Relaxed structures from a DFT study of the I2 stacking fault on (0001) in a random wurtzite Ga0.917In0.083N alloy

They can include metastable forms and reference structures, such as a clean host or a free molecule. Learned potentials proposed many of the starting structures, and made any amorphous part.

The alloy (Ga66In6N72), relaxed in r2SCAN:
144
Lattice="9.6423 -5.567 0 0 11.134 0 0 1.8557 15.6967" pbc="T T T"
Ga 8.081 -4.586 0.33
Ga 1.618 0.936 0.314
Ga 4.799 0.893 0.326
Ga 8.047 0.896 0.327
Ga 0.004 3.71 0.329
Ga 3.169 3.717 0.32
In 6.406 3.717 0.285
Ga 1.603 6.489 0.33
Ga 4.786 6.511 0.349
Ga 0.069 9.273 0.3
Ga 3.227 9.279 0.332
Ga 6.429 -1.845 0.354
N 0.126 9.2 2.237
N 6.432 -1.827 2.301
N 1.602 0.94 2.275
N 4.797 0.917 2.283
N 8.035 0.935 2.303
N 0.006 3.734 2.287
N 3.189 3.702 2.284
N 1.617 6.467 2.29
N 4.829 6.473 2.302
N 8.051 6.645 2.266
N 3.243 9.27 2.309
N 6.295 3.641 2.391
Ga 4.842 -0.916 2.926
Ga 8.044 -0.925 2.937
Ga 0.02 1.901 2.946
Ga 3.207 1.855 2.931
Ga 1.605 4.626 2.935
Ga 0.026 7.395 2.945
Ga 3.221 7.394 2.912
Ga 6.415 7.458 2.932
Ga 1.631 10.219 2.903
Ga 6.398 1.814 2.963
Ga 4.763 4.63 2.982
In 8.054 4.65 2.967
N 3.229 7.278 4.845
N 1.481 10.289 4.84
N 9.625 -3.687 4.908
N 4.943 -0.858 4.862
N 8.058 -0.931 4.896
N 3.206 1.848 4.897
N 6.427 1.866 4.919
N 1.604 4.594 4.892
N 4.807 4.615 4.938
N 0.009 7.428 4.935
N 6.417 7.432 4.902
N 8 4.664 5.078
Ga 4.823 0.946 5.547
Ga 8.014 0.914 5.528
Ga 1.579 0.959 5.549
Ga 1.63 6.432 5.516
Ga 6.459 -1.846 5.551
Ga 0 3.718 5.557
Ga 3.207 3.693 5.567
Ga 6.404 3.703 5.59
Ga 9.621 3.745 5.574
Ga 4.839 6.46 5.559
Ga 8.024 6.54 5.582
In 3.206 9.275 5.552
N 6.405 -1.863 7.52
N 1.605 0.944 7.516
N 4.773 0.904 7.5
N 7.902 0.856 7.471
N 0 3.725 7.521
N 3.234 3.68 7.53
N 1.757 6.396 7.452
N 4.852 6.484 7.527
N 8.028 6.563 7.528
N 0.006 9.427 7.514
N 6.424 3.708 7.55
N 3.202 9.265 7.676
Ga 6.361 1.839 8.128
Ga 8.014 4.714 8.139
In 0.024 7.4 8.132
Ga 8.011 -0.952 8.163
Ga 4.822 -0.925 8.195
Ga 3.206 1.842 8.169
Ga 0.007 1.872 8.162
Ga 1.635 4.596 8.167
Ga 4.823 4.634 8.181
Ga 3.251 7.386 8.191
Ga 6.422 7.438 8.178
Ga 1.61 10.249 8.22
N 8.036 -0.923 10.134
N 3.195 1.837 10.135
N 6.296 1.803 10.063
N 0.025 1.87 10.117
N 1.618 4.608 10.133
N 4.822 4.644 10.15
N 8.03 4.806 10.094
N 3.22 7.39 10.14
N 6.419 7.455 10.147
N 4.816 -0.935 10.155
N 0.13 7.341 10.243
N 1.605 10.205 10.177
Ga 8.061 -2.789 10.749
Ga 3.22 -0.004 10.802
Ga 6.414 0.004 10.76
Ga 1.616 2.771 10.786
Ga 4.777 2.782 10.774
In 8.016 2.804 10.795
Ga 0.023 5.512 10.819
Ga 3.202 5.549 10.787
Ga 6.408 5.614 10.8
Ga 1.658 8.346 10.829
Ga 4.795 8.346 10.759
Ga 0.019 11.171 10.79
N 8.171 -2.849 12.69
N 6.439 0.154 12.704
N 4.808 2.801 12.739
N 3.175 5.542 12.743
N 4.689 8.294 12.694
N 3.231 -0.004 12.765
N 9.638 -0.02 12.778
N 1.637 2.768 12.751
N 6.425 5.577 12.791
N 1.599 8.346 12.788
N 0.035 11.115 12.755
N 8.047 2.805 12.91
In 6.431 -1.857 13.386
Ga 1.632 0.926 13.404
Ga 8.055 0.943 13.442
Ga 4.817 0.962 13.403
Ga 0.05 3.696 13.403
Ga 3.214 3.71 13.404
Ga 6.409 3.694 13.417
Ga 1.594 6.49 13.412
Ga 4.755 6.486 13.37
Ga 8.091 6.482 13.386
Ga 0.019 9.284 13.441
Ga 3.183 9.279 13.423
N 6.416 3.558 15.347
N 4.671 6.578 15.308
N 8.174 6.575 15.344
N 1.651 0.942 15.365
N 4.822 0.906 15.37
N 8.041 0.896 15.398
N 0.032 3.732 15.36
N 3.221 3.718 15.369
N 1.58 6.502 15.372
N 0.005 9.275 15.393
N 3.196 9.297 15.389
N 6.422 -1.858 15.506

The alloy (Ga66In6N72), relaxed in r2SCAN:
144
Lattice="9.6423 -5.567 0 0 11.134 0 1.6071 -0.9278 15.6968" pbc="T T T"
Ga 8.082 -4.582 0.327
Ga 3.228 -1.857 0.332
Ga 9.646 -1.856 0.331
Ga 1.618 0.942 0.314
Ga 4.801 0.893 0.324
Ga 8.048 0.894 0.328
Ga 3.166 3.719 0.323
In 6.405 3.718 0.28
Ga 1.602 6.488 0.328
Ga 4.78 6.515 0.348
Ga 0.071 9.273 0.301
Ga 6.427 -1.846 0.357
N 9.77 3.633 2.239
N 8.051 -4.487 2.262
N 3.244 -1.866 2.309
N 6.431 -1.828 2.304
N 9.649 -1.833 2.289
N 1.601 0.943 2.275
N 4.798 0.917 2.279
N 8.036 0.934 2.304
N 3.187 3.702 2.288
N 1.616 6.467 2.288
N 4.827 6.475 2.301
N 6.295 3.64 2.385
Ga 6.416 -3.679 2.93
Ga 9.661 -3.667 2.948
Ga 1.632 -0.914 2.901
Ga 4.841 -0.913 2.926
Ga 8.044 -0.925 2.939
Ga 9.669 1.828 2.945
Ga 3.21 1.851 2.932
Ga 1.604 4.629 2.938
Ga 3.218 7.393 2.914
Ga 6.398 1.814 2.961
Ga 4.765 4.63 2.978
In 8.052 4.651 2.961
N 1.486 -0.842 4.837
N 3.224 7.275 4.848
N 9.622 -3.692 4.912
N 4.941 -0.853 4.861
N 8.057 -0.931 4.898
N 3.214 1.839 4.898
N 6.43 1.864 4.916
N 9.652 1.862 4.935
N 1.603 4.598 4.897
N 4.814 4.612 4.933
N 6.419 7.422 4.9
N 7.998 4.662 5.072
Ga 6.451 -1.854 5.535
Ga 8.016 0.918 5.529
Ga 3.213 3.686 5.548
Ga 1.624 6.437 5.53
Ga 8.024 -4.605 5.594
Ga 9.641 -1.853 5.555
Ga 4.836 0.947 5.565
Ga 1.581 0.961 5.551
Ga 6.409 3.697 5.592
Ga 9.622 3.751 5.565
Ga 4.835 6.457 5.557
In 3.208 9.273 5.551
N 8.024 -4.593 7.549
N 6.387 -1.881 7.492
N 9.64 -1.846 7.521
N 4.802 0.91 7.531
N 7.909 0.858 7.471
N 1.609 0.955 7.519
N 3.243 3.668 7.497
N 9.656 3.881 7.495
N 1.739 6.41 7.478
N 4.84 6.476 7.523
N 6.429 3.698 7.552
N 3.206 9.264 7.673
Ga 7.985 -0.965 8.119
In 9.647 1.873 8.146
Ga 1.655 4.584 8.136
Ga 9.642 -3.696 8.172
Ga 1.62 -0.878 8.205
Ga 4.826 -0.933 8.2
Ga 3.217 1.843 8.168
Ga 6.396 1.845 8.182
Ga 4.817 4.62 8.158
Ga 8.018 4.684 8.166
Ga 3.252 7.39 8.207
Ga 6.412 7.427 8.17
N 9.64 -3.704 10.138
N 7.906 -0.982 10.056
N 3.228 1.828 10.133
N 1.735 4.552 10.081
N 4.821 4.615 10.113
N 8.025 4.671 10.143
N 6.405 7.413 10.135
N 1.629 -0.905 10.152
N 4.814 -0.937 10.158
N 6.436 1.861 10.153
N 3.218 7.401 10.168
N 9.645 2.015 10.261
Ga 8.008 -2.786 10.749
Ga 6.394 5.562 10.746
Ga 9.66 -5.568 10.761
Ga 3.228 -0.003 10.798
Ga 6.397 0.002 10.785
In 9.647 -0.027 10.8
Ga 1.63 2.744 10.783
Ga 4.812 2.774 10.775
Ga 8.007 2.84 10.839
Ga 3.246 5.544 10.792
Ga 4.821 8.346 10.8
Ga 1.651 8.393 10.828
N 9.771 -5.626 12.7
N 8.039 -2.631 12.695
N 6.421 0.022 12.746
N 4.781 2.766 12.735
N 6.285 5.513 12.684
N 4.834 -2.784 12.763
N 3.247 -0.005 12.76
N 1.599 2.779 12.75
N 8.023 2.805 12.822
N 3.189 5.555 12.758
N 1.658 8.341 12.786
N 9.659 0.011 12.914
Ga 3.247 -1.846 13.42
Ga 6.422 -1.821 13.403
Ga 9.656 -1.848 13.443
Ga 1.655 0.925 13.394
Ga 4.826 0.936 13.405
Ga 8.024 0.912 13.419
Ga 3.197 3.707 13.404
Ga 6.354 3.71 13.379
Ga 9.701 3.704 13.396
Ga 1.626 6.501 13.442
Ga 4.776 6.494 13.407
In 8.025 6.495 13.386
N 8.027 0.773 15.348
N 6.273 3.797 15.314
N 6.429 -1.879 15.369
N 9.647 -1.892 15.399
N 3.263 -1.837 15.376
N 4.831 0.939 15.37
N 1.64 0.954 15.353
N 3.185 3.718 15.366
N 9.784 3.793 15.352
N 1.613 6.491 15.393
N 4.797 6.513 15.377
N 8.025 6.492 15.506

The alloy (Ga66In6N72), relaxed in r2SCAN:
144
Lattice="9.6423 -5.567 0 0 11.134 0 -1.6071 -0.9278 15.6978" pbc="T T T"
Ga 8.079 -4.582 0.328
Ga 3.226 -1.856 0.333
Ga 1.615 0.94 0.311
Ga 4.8 0.895 0.327
Ga 8.047 0.895 0.326
Ga 0.002 3.71 0.331
Ga 3.168 3.716 0.321
In 6.404 3.715 0.285
Ga 1.601 6.486 0.328
Ga 4.783 6.511 0.346
Ga 0.067 9.273 0.299
Ga 6.429 -1.846 0.357
N 0.126 9.199 2.235
N 8.05 -4.487 2.262
N 3.243 -1.865 2.312
N 6.433 -1.828 2.305
N 1.602 0.942 2.272
N 4.798 0.919 2.284
N 8.035 0.934 2.302
N 0.006 3.733 2.289
N 3.189 3.702 2.285
N 1.615 6.466 2.286
N 4.829 6.474 2.3
N 6.295 3.641 2.39
Ga 6.416 -3.678 2.933
Ga 1.629 -0.913 2.898
Ga 4.843 -0.913 2.928
Ga 8.044 -0.924 2.94
Ga 0.019 1.898 2.945
Ga 3.209 1.854 2.934
Ga 1.605 4.628 2.935
Ga 0.026 7.394 2.943
Ga 3.218 7.391 2.91
Ga 6.399 1.814 2.964
Ga 4.762 4.631 2.98
In 8.054 4.651 2.961
N 1.477 -0.841 4.834
N 3.224 7.271 4.843
N 6.419 -3.706 4.905
N 4.944 -0.852 4.868
N 8.06 -0.93 4.898
N 3.21 1.847 4.903
N -0.018 1.871 4.907
N 6.433 1.868 4.92
N 1.606 4.598 4.892
N 4.807 4.617 4.934
N 0.007 7.425 4.931
N 8.003 4.663 5.071
In 3.2 -1.862 5.53
Ga 6.461 -1.848 5.548
Ga 8.017 0.916 5.536
Ga 0.005 3.708 5.543
Ga 1.622 6.436 5.526
Ga 8.026 -4.604 5.592
Ga 1.582 0.959 5.554
Ga 4.834 0.955 5.56
Ga 3.209 3.694 5.564
Ga 6.406 3.708 5.581
Ga 4.836 6.462 5.559
Ga -0.02 9.307 5.568
N 8.028 -4.593 7.546
N 6.408 -1.865 7.516
N 1.615 0.946 7.526
N 4.799 0.925 7.524
N 7.905 0.853 7.483
N 0.014 3.701 7.497
N 3.235 3.686 7.525
N 6.422 3.726 7.533
N 1.738 6.406 7.47
N 4.843 6.491 7.526
N 0.011 9.418 7.501
N 3.188 -1.872 7.647
Ga 8.038 -0.974 8.134
Ga 6.421 -3.699 8.176
Ga 1.608 -0.889 8.212
Ga 4.805 -0.929 8.158
Ga 0.005 1.86 8.172
Ga 3.216 1.852 8.178
Ga 6.39 1.879 8.152
Ga 1.629 4.593 8.153
Ga 4.819 4.64 8.173
Ga 8.024 4.682 8.151
In 0.007 7.411 8.175
Ga 3.245 7.396 8.194
N 6.42 -3.702 10.142
N 4.705 -0.97 10.088
N 8.166 -1.01 10.08
N 0.012 1.831 10.134
N 3.22 1.858 10.15
N 6.43 2.013 10.102
N 1.611 4.611 10.111
N 4.812 4.665 10.142
N 8.055 4.654 10.116
N 1.584 -0.935 10.168
N 3.197 7.401 10.155
N 0.005 7.409 10.301
Ga 6.449 5.564 10.749
Ga 4.797 -2.779 10.763
Ga 8.055 -2.819 10.782
Ga -0.001 -0.004 10.793
Ga 3.179 0.002 10.789
In 6.445 0.006 10.781
Ga 1.599 2.768 10.777
Ga 4.807 2.825 10.802
Ga 8.048 2.828 10.815
Ga 0.037 5.531 10.818
Ga 3.184 5.551 10.756
Ga 1.622 8.352 10.834
N 8.029 -2.788 12.75
N 4.827 -2.629 12.707
N 3.204 0.021 12.75
N 1.569 2.759 12.737
N 3.075 5.506 12.691
N 6.558 5.506 12.69
N 0.025 -0.009 12.757
N 4.819 2.795 12.792
N 8.064 2.773 12.776
N -0.02 5.543 12.779
N 1.63 8.352 12.79
N 6.449 0.019 12.898
Ga 8.079 -4.643 13.393
Ga 3.213 -1.818 13.419
Ga 6.446 -1.841 13.437
Ga 1.607 0.929 13.404
Ga 4.811 0.911 13.413
Ga 8.056 0.934 13.442
Ga -0.014 3.698 13.413
Ga 3.148 3.7 13.371
Ga 6.479 3.705 13.396
Ga 1.567 6.49 13.417
In 4.814 6.494 13.385
Ga 0.024 9.282 13.413
N 4.812 0.773 15.344
N 3.062 3.792 15.309
N 8.064 -4.614 15.353
N 3.215 -1.877 15.381
N 6.434 -1.889 15.395
N 0.043 -1.84 15.372
N 1.614 0.935 15.369
N 8.039 0.923 15.392
N -0.029 3.713 15.372
N 6.564 3.794 15.351
N 1.584 6.51 15.385
N 4.81 6.493 15.506

The alloy (Ga66In6N72), relaxed in r2SCAN:
144
Lattice="9.6423 -5.567 0 0 11.134 0 1.6071 0.9278 15.6961" pbc="T T T"
Ga 8.085 -4.577 0.324
Ga 9.654 -1.853 0.334
Ga 1.619 0.938 0.308
Ga 4.806 0.894 0.323
Ga 8.048 0.894 0.336
Ga 3.178 3.717 0.317
In 6.411 3.718 0.293
Ga 1.595 6.489 0.321
Ga 4.783 6.513 0.337
Ga 0.063 9.267 0.288
Ga 3.212 9.272 0.341
Ga 6.431 -1.842 0.356
N 9.768 3.629 2.228
N 6.435 -1.826 2.304
N 9.651 -1.832 2.291
N 1.603 0.941 2.269
N 4.801 0.919 2.281
N 8.036 0.934 2.307
N 3.192 3.704 2.282
N 1.614 6.469 2.283
N 4.829 6.475 2.294
N 8.053 6.649 2.259
N 3.239 9.267 2.313
N 6.298 3.64 2.396
Ga 9.663 -3.667 2.945
Ga 4.841 -0.914 2.922
Ga 8.046 -0.925 2.943
Ga 9.668 1.827 2.946
Ga 3.21 1.855 2.928
Ga 1.608 4.629 2.932
Ga 3.219 7.392 2.909
Ga 6.417 7.456 2.927
Ga 1.628 10.22 2.897
Ga 6.4 1.813 2.967
Ga 4.764 4.633 2.978
In 8.057 4.653 2.959
N 3.227 7.278 4.841
N 1.482 10.292 4.833
N 9.622 -3.692 4.908
N 4.94 -0.856 4.859
N 8.058 -0.931 4.904
N 3.207 1.848 4.894
N 6.431 1.862 4.923
N 9.648 1.859 4.936
N 1.605 4.598 4.889
N 4.807 4.616 4.932
N 6.42 7.424 4.899
N 8 4.662 5.069
Ga 6.452 -1.853 5.541
Ga 4.825 0.948 5.55
Ga 8.014 0.913 5.544
Ga 1.58 0.961 5.547
Ga 1.628 6.437 5.518
In 3.203 9.275 5.548
Ga 9.647 -1.855 5.551
Ga 3.208 3.694 5.559
Ga 6.404 3.703 5.581
Ga 9.622 3.747 5.562
Ga 4.837 6.461 5.555
Ga 8.024 6.529 5.592
N 6.391 -1.879 7.504
N 9.655 -1.854 7.513
N 7.903 0.849 7.5
N 4.776 0.914 7.506
N 1.607 0.953 7.514
N 3.234 3.687 7.519
N 6.419 3.709 7.535
N 9.658 3.868 7.492
N 1.754 6.413 7.456
N 4.844 6.486 7.519
N 8.027 6.535 7.548
N 3.198 9.273 7.673
Ga 8.007 -0.993 8.135
Ga 6.358 1.855 8.145
In 9.669 1.857 8.139
Ga 9.646 -3.704 8.172
Ga 4.819 -0.92 8.187
Ga 3.205 1.855 8.17
Ga 1.641 4.611 8.155
Ga 4.819 4.637 8.17
Ga 8.019 4.669 8.151
Ga 3.256 7.398 8.2
Ga 6.418 7.423 8.177
Ga 1.607 10.261 8.215
N 9.649 -3.732 10.136
N 8.03 -1.098 10.079
N 4.811 -0.909 10.138
N 3.188 1.872 10.134
N 6.291 1.919 10.086
N 8.036 4.613 10.115
N 1.626 4.653 10.115
N 4.811 4.659 10.133
N 6.42 7.398 10.141
N 9.775 1.923 10.249
N 3.238 7.425 10.155
N 1.608 10.239 10.169
Ga 9.685 -1.876 10.744
Ga 8.037 6.464 10.746
Ga 6.384 -1.884 10.76
Ga 1.609 0.945 10.792
Ga 4.773 0.94 10.787
In 8.01 0.897 10.793
Ga 3.224 3.721 10.776
Ga 6.409 3.731 10.766
Ga 9.658 3.754 10.823
Ga 1.665 6.489 10.825
Ga 4.821 6.495 10.786
Ga 3.207 9.286 10.778
N 6.29 -1.788 12.704
N 9.78 -1.783 12.692
N 1.625 0.95 12.748
N 3.256 3.729 12.741
N 6.435 3.686 12.74
N 8.042 6.347 12.696
N 4.811 6.509 12.739
N 3.182 9.291 12.75
N 4.809 0.947 12.752
N 9.642 3.704 12.786
N 1.636 6.5 12.781
N 8.03 0.885 12.906
In 8.037 -2.779 13.38
Ga 3.218 0.008 13.395
Ga 6.382 0.008 13.441
Ga 9.686 0.011 13.439
Ga 1.665 2.804 13.386
Ga 4.833 2.787 13.396
Ga 8.037 2.758 13.409
Ga 6.394 5.547 13.356
Ga 3.229 5.569 13.411
Ga 9.685 5.56 13.388
Ga 1.603 8.347 13.404
Ga 4.769 8.358 13.4
N 8.036 2.638 15.344
N 1.643 2.814 15.347
N 6.29 5.646 15.297
N 9.778 5.654 15.343
N 3.251 0.013 15.359
N 6.412 -0.032 15.398
N 9.658 -0.029 15.398
N 4.833 2.79 15.364
N 3.197 5.572 15.37
N 1.6 8.339 15.365
N 4.793 8.365 15.373
N 8.028 -2.781 15.503

The alloy (Ga66In6N72), relaxed in r2SCAN:
144
Lattice="9.6423 -5.567 0 0 11.134 0 -1.6071 0.9278 15.6967" pbc="T T T"
Ga 8.083 -4.583 0.317
Ga 3.222 -1.856 0.329
Ga 1.62 0.946 0.313
Ga 4.81 0.891 0.308
Ga 8.048 0.892 0.334
Ga 0.003 3.716 0.329
Ga 3.183 3.715 0.332
In 6.421 3.699 0.279
Ga 1.597 6.492 0.33
Ga 4.784 6.506 0.343
Ga 0.069 9.278 0.302
Ga 6.422 -1.849 0.359
N 0.126 9.202 2.239
N 8.052 -4.487 2.253
N 3.242 -1.864 2.306
N 6.43 -1.829 2.306
N 1.602 0.944 2.273
N 4.803 0.918 2.27
N 8.033 0.935 2.306
N 0.004 3.736 2.288
N 3.192 3.702 2.292
N 1.614 6.472 2.289
N 4.827 6.473 2.299
N 6.297 3.636 2.384
Ga 6.416 -3.68 2.927
Ga 1.631 -0.912 2.899
Ga 4.84 -0.913 2.923
Ga 8.042 -0.925 2.941
Ga 0.017 1.901 2.942
Ga 3.213 1.853 2.928
Ga 1.605 4.629 2.931
Ga 0.024 7.397 2.946
Ga 3.22 7.395 2.91
Ga 6.398 1.812 2.966
Ga 4.767 4.63 2.978
In 8.051 4.654 2.958
N 1.485 -0.843 4.835
N 3.227 7.28 4.844
N 4.939 -0.856 4.86
N 8.058 -0.931 4.901
N 3.21 1.846 4.894
N -0.022 1.875 4.904
N 6.429 1.863 4.921
N 1.605 4.599 4.888
N 4.809 4.614 4.933
N 0.006 7.427 4.937
N 6.42 7.424 4.899
N 7.998 4.664 5.067
Ga 6.454 -1.854 5.539
Ga 8.014 0.915 5.54
Ga 1.579 0.962 5.544
Ga 0.005 3.712 5.547
Ga 1.628 6.436 5.52
Ga 8.025 -4.604 5.592
Ga 4.826 0.946 5.554
Ga 3.206 3.692 5.557
Ga 6.407 3.702 5.583
Ga 4.837 6.459 5.554
Ga -0.023 9.316 5.561
In 3.205 9.275 5.555
N 8.028 -4.596 7.548
N 6.397 -1.879 7.503
N 4.779 0.908 7.513
N 7.903 0.853 7.493
N 1.605 0.956 7.508
N 0.014 3.713 7.505
N 3.228 3.682 7.518
N 6.423 3.707 7.537
N 1.753 6.409 7.462
N 4.845 6.482 7.52
N 0.007 9.439 7.491
N 3.198 9.271 7.682
Ga 8.016 -0.985 8.125
Ga 6.361 1.854 8.149
In 0.023 7.429 8.136
Ga 1.6 -0.868 8.205
Ga 4.828 -0.928 8.194
Ga 3.203 1.849 8.17
Ga 0.004 1.868 8.172
Ga 1.636 4.606 8.164
Ga 4.817 4.626 8.161
Ga 8.016 4.679 8.163
Ga 3.257 7.392 8.202
Ga 6.419 7.423 8.177
N 8.054 -1.073 10.06
N 1.595 -0.885 10.15
N 0.01 1.845 10.132
N 3.189 1.854 10.135
N 6.294 1.916 10.09
N 1.615 4.645 10.132
N 4.802 4.631 10.115
N 8.027 4.641 10.136
N 6.418 7.399 10.141
N 4.832 -0.934 10.152
N 3.244 7.414 10.161
N 0.13 7.508 10.244
Ga 3.187 9.29 10.746
Ga 8.041 -4.633 10.769
Ga 6.44 -1.882 10.757
Ga 1.601 0.945 10.798
Ga 4.778 0.918 10.778
In 8.017 0.912 10.811
Ga 0.027 3.688 10.771
Ga 3.214 3.703 10.774
Ga 6.406 3.732 10.769
Ga 1.655 6.494 10.816
Ga 4.829 6.457 10.766
Ga 0.008 9.337 10.825
N 8.054 -4.618 12.731
N 6.558 -1.783 12.7
N 4.818 0.893 12.736
N 0.038 3.734 12.74
N 3.22 3.687 12.743
N 6.434 3.689 12.745
N 4.83 6.339 12.712
N 3.073 9.346 12.694
N 1.597 0.958 12.759
N 1.603 6.503 12.766
N -0.035 9.311 12.786
N 8.042 0.94 12.929
Ga 8.089 -2.763 13.381
Ga 0.007 0.027 13.409
Ga 3.185 0.019 13.396
Ga 6.43 0.01 13.443
Ga 4.827 2.742 13.36
Ga 1.618 2.795 13.402
Ga 8.029 2.801 13.442
Ga 3.184 5.539 13.373
Ga 6.478 5.548 13.372
Ga 0.017 5.567 13.443
In 4.812 8.349 13.383
Ga 1.557 8.362 13.405
N 4.828 2.62 15.303
N -1.572 2.814 15.344
N 3.082 5.638 15.311
N 6.57 5.647 15.333
N 0.042 0.024 15.369
N 3.211 -0.028 15.364
N 6.421 -0.032 15.4
N 1.622 2.793 15.368
N 8.028 2.787 15.395
N -0.011 5.569 15.396
N 1.584 8.365 15.378
N 4.811 8.347 15.505

The alloy (Ga66In6N72), relaxed in r2SCAN:
144
Lattice="9.6423 -5.567 0 0 11.134 0 0 -1.8557 15.6955" pbc="T T T"
Ga 8.085 -4.573 0.338
Ga 3.222 -1.86 0.33
Ga 6.432 -1.84 0.342
Ga 1.614 0.94 0.313
Ga 4.794 0.884 0.327
Ga 8.047 0.89 0.335
Ga 0.005 3.725 0.32
Ga 3.174 3.718 0.312
In 6.41 3.699 0.283
Ga 1.606 6.487 0.336
Ga 4.791 6.508 0.344
Ga 0.067 9.267 0.299
N 0.127 9.196 2.237
N 8.052 -4.484 2.269
N 3.243 -1.866 2.306
N 6.435 -1.825 2.294
N 1.6 0.941 2.273
N 4.797 0.915 2.283
N 8.034 0.932 2.307
N 0.005 3.739 2.281
N 3.19 3.703 2.278
N 1.618 6.468 2.292
N 4.831 6.472 2.298
N 6.295 3.635 2.389
Ga 6.417 -3.676 2.928
Ga 1.631 -0.915 2.898
Ga 4.842 -0.917 2.921
Ga 8.043 -0.926 2.941
Ga 0.02 1.904 2.944
Ga 3.208 1.855 2.928
Ga 1.606 4.627 2.931
Ga 0.026 7.393 2.947
Ga 3.222 7.393 2.91
Ga 6.397 1.81 2.967
Ga 4.764 4.628 2.977
In 8.053 4.651 2.957
N 1.484 -0.843 4.834
N 3.227 7.28 4.843
N 6.42 -3.708 4.9
N 9.623 -3.69 4.907
N 4.942 -0.858 4.857
N 8.057 -0.932 4.899
N 3.209 1.85 4.894
N 6.43 1.863 4.924
N 1.605 4.598 4.888
N 4.807 4.614 4.933
N 0.006 7.427 4.936
N 8 4.663 5.068
Ga 6.454 -1.853 5.542
Ga 4.825 0.945 5.549
Ga 8.016 0.912 5.541
Ga 1.581 0.962 5.543
Ga 0.004 3.715 5.55
Ga 1.627 6.436 5.517
Ga 8.025 -4.604 5.59
In 3.206 -1.857 5.55
Ga 3.206 3.694 5.562
Ga 6.405 3.704 5.584
Ga 9.622 3.748 5.564
Ga 4.836 6.46 5.554
N 8.03 -4.595 7.546
N 6.395 -1.88 7.505
N 7.906 0.846 7.494
N 4.776 0.906 7.505
N 1.611 0.954 7.508
N 0.01 3.718 7.508
N 3.228 3.688 7.524
N 6.421 3.71 7.54
N 1.748 6.411 7.456
N 4.841 6.485 7.519
N 0.014 9.438 7.496
N 3.202 -1.859 7.674
Ga 8.009 -0.99 8.14
Ga 6.36 1.847 8.134
In 0.022 7.426 8.141
Ga 6.418 -3.713 8.174
Ga 1.611 -0.87 8.212
Ga 4.828 -0.927 8.196
Ga 0.012 1.869 8.162
Ga 3.207 1.852 8.17
Ga 1.631 4.611 8.164
Ga 4.816 4.636 8.17
Ga 8.02 4.679 8.159
Ga 3.248 7.398 8.192
N 6.417 -3.746 10.137
N 8.031 -1.087 10.085
N 0.029 1.849 10.116
N 3.197 1.868 10.134
N 6.293 1.903 10.067
N 8.035 4.64 10.134
N 1.602 4.654 10.13
N 4.804 4.655 10.134
N 3.218 7.427 10.142
N 1.619 -0.887 10.165
N 4.833 -0.929 10.154
N 0.121 7.502 10.251
Ga 8.063 -4.626 10.744
Ga 6.408 3.712 10.738
Ga 3.212 -1.85 10.775
Ga 6.413 -1.909 10.779
Ga 1.616 0.949 10.796
Ga 4.78 0.925 10.782
In 8.008 0.907 10.815
Ga 0.02 3.684 10.772
Ga 3.206 3.722 10.768
Ga 1.649 6.494 10.829
Ga 4.798 6.499 10.768
Ga 0.022 9.337 10.816
N 8.172 -4.565 12.69
N 6.427 -1.891 12.737
N 3.203 -1.838 12.745
N 4.82 0.9 12.75
N 6.438 3.556 12.691
N 0.017 3.731 12.741
N 3.203 3.729 12.726
N 4.692 6.557 12.709
N 1.644 0.953 12.755
N 1.589 6.499 12.788
N 0.015 9.31 12.771
N 8.029 0.9 12.94
Ga 4.793 -2.767 13.396
Ga 8.063 -2.759 13.391
Ga 6.407 -0.057 13.412
Ga 0.054 0.03 13.398
Ga 3.217 0.001 13.401
Ga 1.613 2.799 13.396
Ga 4.784 2.762 13.351
Ga 8.078 2.783 13.419
Ga 0.013 5.552 13.444
Ga 3.179 5.569 13.415
In 6.437 5.564 13.383
Ga 1.615 8.362 13.401
N 6.414 -0.173 15.343
N 4.685 2.86 15.293
N 1.647 -2.768 15.364
N 4.815 -2.811 15.364
N 8.043 -2.804 15.361
N 0.033 0.037 15.356
N 3.221 0.005 15.367
N 1.588 2.797 15.359
N 8.17 2.876 15.371
N 0.005 5.548 15.396
N 3.198 5.577 15.383
N 6.425 5.568 15.505
